Relaxed structures: P4/nmm BaZrN2(001) on P63/mmc MoTe2(0001)

3 cells of BaZrN2(001) on 5 of MoTe2(0001), with [110] along [1-100]; the film is strained by +4.3% and +0.4% in the plane and −1.9% along its normal. The learned potential PET-MAD placed the film on the substrate, for up to three pairs of terminations. DFT then relaxed up to 6 Å on each side of the interface, with the rest of the substrate held and the rest of the film rigid, and the same atoms of each slab alone.

The interface (18 Ba, 20 Mo, 36 N, 40 Te and 18 Zr atoms), relaxed in r2SCAN+rVV10:
132
Lattice="0 6.1415 0 -8.8645 -3.0708 0 0 0 64" pbc="T T F"
Te -7.097 -2.047 6.759
Te -5.324 1.024 6.759
Te -1.778 1.024 6.759
Te -3.551 4.094 6.759
Te -0.005 4.094 6.759
Mo -5.326 -1.023 8.549
Mo -7.099 2.048 8.549
Mo -3.553 2.048 8.549
Mo -0.007 2.048 8.549
Mo -1.78 5.119 8.549
Te -7.098 -2.047 10.342
Te -5.325 1.024 10.342
Te -1.779 1.024 10.342
Te -3.552 4.094 10.342
Te -0.006 4.094 10.342
Te -5.319 -1.024 13.82
Te -7.092 2.047 13.82
Te -3.546 2.047 13.82
Te 0 2.047 13.82
Te -1.773 5.118 13.82
Mo -7.092 -2.047 15.616
Mo -5.319 1.024 15.616
Mo -1.773 1.024 15.616
Mo -3.546 4.094 15.616
Mo 0 4.094 15.616
Te -5.319 -1.024 17.411
Te -7.092 2.047 17.411
Te -3.546 2.047 17.411
Te 0 2.047 17.411
Te -1.773 5.118 17.411
Te -7.092 -2.047 20.94
Te -5.319 1.024 20.94
Te -1.773 1.024 20.94
Te -3.546 4.094 20.94
Te 0 4.094 20.94
Mo -5.319 -1.024 22.735
Mo -7.092 2.047 22.735
Mo -3.546 2.047 22.735
Mo 0 2.047 22.735
Mo -1.773 5.118 22.735
Te -7.092 -2.047 24.531
Te -5.319 1.024 24.531
Te -1.773 1.024 24.531
Te -3.546 4.094 24.531
Te 0 4.094 24.531
Te -8.844 -1.025 28.043
Te -5.297 -1.03 28.032
Te -7.074 2.045 28.031
Te -3.524 2.042 28.031
Te -1.747 5.116 28.033
Mo -7.068 -2.054 29.832
Mo -8.842 1.028 29.835
Mo -5.303 1.021 29.826
Mo -1.756 1.018 29.833
Mo -3.518 4.09 29.826
Te -8.843 -1.036 31.619
Te -5.286 -1.018 31.611
Te -7.061 2.042 31.629
Te -3.538 2.052 31.614
Te -1.757 5.11 31.628
Ba -8.736 0.697 34.903
Ba -2.815 0.662 34.937
Ba -5.788 3.724 34.944
N -5.812 0.346 35.248
N -2.842 3.412 35.249
N -8.76 -2.74 35.252
Zr -8.752 -2.636 37.205
Zr -5.799 0.434 37.2
Zr -2.838 3.505 37.2
N -7.269 -1.114 37.913
N -4.325 -1.114 37.906
N -7.279 1.958 37.914
N -4.314 1.958 37.907
N -1.371 1.956 37.913
N -1.359 5.029 37.916
Zr -8.752 0.424 38.589
Zr -2.843 0.423 38.59
Zr -5.796 3.494 38.59
N -8.751 0.42 40.571
N -2.842 0.42 40.571
N -5.796 3.49 40.571
Ba -8.753 -2.648 40.719
Ba -5.798 0.423 40.719
Ba -2.843 3.494 40.719
Ba -8.753 0.424 43.259
Ba -2.843 0.424 43.259
Ba -5.798 3.495 43.259
N -8.753 -2.653 43.409
N -5.798 0.418 43.409
N -2.843 3.489 43.409
Zr -8.753 -2.651 45.388
Zr -5.799 0.419 45.388
Zr -2.844 3.49 45.388
N -7.275 -1.115 46.089
N -4.322 -1.116 46.091
N -7.276 1.955 46.091
N -4.321 1.956 46.089
N -1.367 1.955 46.091
N -1.366 5.026 46.089
Zr -8.753 0.421 46.791
Zr -2.844 0.421 46.791
Zr -5.798 3.491 46.791
N -8.751 0.42 48.77
N -2.842 0.42 48.77
N -5.796 3.49 48.77
Ba -8.753 -2.648 48.919
Ba -5.798 0.423 48.919
Ba -2.843 3.494 48.919
Ba -8.753 0.424 51.458
Ba -2.843 0.424 51.458
Ba -5.798 3.495 51.458
N -8.753 -2.653 51.608
N -5.798 0.418 51.608
N -2.843 3.489 51.608
Zr -8.752 -2.652 53.584
Zr -5.798 0.419 53.584
Zr -2.843 3.49 53.584
N -7.273 -1.12 54.273
N -4.322 -1.121 54.273
N -7.276 1.95 54.273
N -1.367 1.95 54.273
N -4.319 1.95 54.273
N -1.364 5.021 54.273
Zr -8.752 0.416 54.973
Zr -2.843 0.416 54.973
Zr -5.798 3.487 54.973
N -8.752 0.411 56.936
N -2.843 0.411 56.936
N -5.797 3.482 56.936
Ba -8.745 -2.646 57.224
Ba -5.79 0.424 57.224
Ba -2.835 3.495 57.224

The strained slab of P4/nmm BaZrN2(001) alone (18 Ba, 36 N and 18 Zr atoms), relaxed in r2SCAN+rVV10:
72
Lattice="0 6.1415 0 -8.8645 -3.0708 0 0 0 35.84" pbc="T T F"
Ba -8.739 0.683 6.857
Ba -2.828 0.683 6.857
Ba -5.783 3.754 6.857
N -8.763 -2.735 7.086
N -5.807 0.335 7.085
N -2.852 3.406 7.086
Zr -8.754 -2.63 9.042
Zr -5.799 0.441 9.042
Zr -2.844 3.512 9.042
N -7.271 -1.109 9.744
N -4.329 -1.11 9.742
N -7.284 1.961 9.742
N -4.316 1.962 9.744
N -1.374 1.961 9.742
N -1.362 5.033 9.744
Zr -8.755 0.427 10.441
Zr -2.845 0.427 10.441
Zr -5.8 3.498 10.441
N -8.755 0.421 12.415
N -2.845 0.421 12.415
N -5.8 3.492 12.415
Ba -8.756 -2.646 12.564
Ba -5.801 0.425 12.564
Ba -2.846 3.495 12.564
Ba -8.756 0.426 15.103
Ba -2.846 0.426 15.103
Ba -5.801 3.496 15.103
N -8.756 -2.651 15.253
N -5.801 0.42 15.253
N -2.846 3.491 15.253
Zr -8.757 -2.65 17.232
Zr -5.802 0.421 17.232
Zr -2.847 3.492 17.232
N -7.279 -1.114 17.934
N -4.325 -1.115 17.935
N -7.28 1.956 17.935
N -4.324 1.957 17.934
N -1.37 1.956 17.935
N -1.369 5.028 17.934
Zr -8.756 0.422 18.636
Zr -2.847 0.422 18.636
Zr -5.801 3.493 18.636
N -8.755 0.421 20.614
N -2.845 0.421 20.614
N -5.8 3.492 20.614
Ba -8.756 -2.646 20.763
Ba -5.801 0.425 20.763
Ba -2.846 3.495 20.763
Ba -8.756 0.426 23.302
Ba -2.846 0.426 23.302
Ba -5.801 3.496 23.302
N -8.756 -2.651 23.452
N -5.801 0.42 23.452
N -2.846 3.491 23.452
Zr -8.756 -2.651 25.428
Zr -5.801 0.42 25.428
Zr -2.846 3.491 25.428
N -7.277 -1.119 26.117
N -4.325 -1.119 26.117
N -7.28 1.952 26.117
N -4.322 1.952 26.117
N -1.37 1.952 26.117
N -1.367 5.023 26.117
Zr -8.756 0.418 26.817
Zr -2.846 0.418 26.817
Zr -5.801 3.489 26.817
N -8.755 0.413 28.781
N -2.846 0.413 28.781
N -5.801 3.483 28.781
Ba -8.748 -2.645 29.068
Ba -5.793 0.426 29.068
Ba -2.839 3.497 29.068
